Relaxed surfaces of NaRh3O6 (Pmm2)

Miller indices refer to the conventional cell with roughly a = 9.2 Å, b = 10.8 Å, c = 5.3 Å. A slab's termination, or an adsorbate's site, needn't be the most stable one. Unless it was free, the lattice is the bulk crystal's, which may come from another functional.

A (010) slab with H2O added as an adsorbate (H2Na8O49Rh24, net moment 0.2 μB), relaxed in r2SCAN with the first 55 atoms held:
83
Lattice="9.1564 0 0 0 10.5674 0 0 0 25.6887" pbc="T T F"
Na 4.578 6.158 6.346
O 0 1.794 7.83
O 1.557 4.412 7.928
O 4.578 4.433 7.89
O 7.599 4.412 7.928
O 3.07 7.02 7.892
O 6.086 7.02 7.892
O 0 7.072 7.873
O 1.548 9.693 7.914
O 4.578 9.678 7.947
O 7.608 9.693 7.914
O 3.053 1.744 7.955
O 6.103 1.744 7.955
Rh 0 0.035 8.764
Rh 1.512 2.637 8.821
Rh 4.578 2.646 8.842
Rh 7.645 2.637 8.821
Rh 0 5.307 8.782
Rh 1.521 7.932 8.818
Rh 7.635 7.932 8.818
Rh 3.051 5.276 8.905
Rh 6.105 5.276 8.905
Rh 4.578 7.923 8.891
Rh 3.055 10.555 8.868
Rh 6.101 10.555 8.868
O 3.037 3.489 9.834
O 6.119 3.489 9.834
O 0 3.558 9.795
O 0 8.845 9.763
O 3.034 8.783 9.844
O 6.123 8.783 9.844
O 1.506 0.877 9.853
O 4.578 0.918 9.886
O 7.651 0.877 9.853
O 1.502 6.173 9.858
O 4.578 6.179 9.915
O 7.654 6.173 9.858
Na 2.922 1.82 11.586
Na 6.235 1.82 11.586
Na 0 5.12 11.603
Na 2.921 7.104 11.603
Na 6.235 7.104 11.603
Na 0 10.404 11.586
O 1.502 0.889 13.331
O 4.578 0.895 13.274
O 7.654 0.889 13.331
O 3.034 3.499 13.345
O 6.123 3.499 13.345
O 1.506 6.16 13.336
O 4.578 6.201 13.304
O 7.651 6.16 13.336
O 0 3.561 13.426
O 0 8.842 13.394
O 3.037 8.772 13.355
O 6.119 8.772 13.355
Rh 4.576 2.638 14.303
Rh 3.056 5.273 14.322
Rh 6.103 5.27 14.322
Rh 4.577 7.928 14.344
Rh 3.052 10.565 14.287
Rh 6.106 10.559 14.276
Rh 9.154 0.017 14.406
Rh 1.529 2.648 14.375
Rh 7.634 2.649 14.371
Rh 9.155 5.314 14.425
Rh 1.513 7.923 14.368
Rh 7.643 7.927 14.364
O 4.579 4.396 15.241
O 3.053 7.028 15.238
O 6.108 7.028 15.233
O 3.078 1.734 15.304
O 6.085 1.734 15.276
O 0.004 1.784 15.295
O 1.55 4.411 15.278
O 7.607 4.409 15.281
O 9.152 7.077 15.346
O 1.557 9.698 15.258
O 4.577 9.717 15.269
O 7.595 9.699 15.321
Na 4.683 0.82 16.943
H 6.981 9.985 16.997
O 6.446 10.195 17.792
H 6.447 9.383 18.304
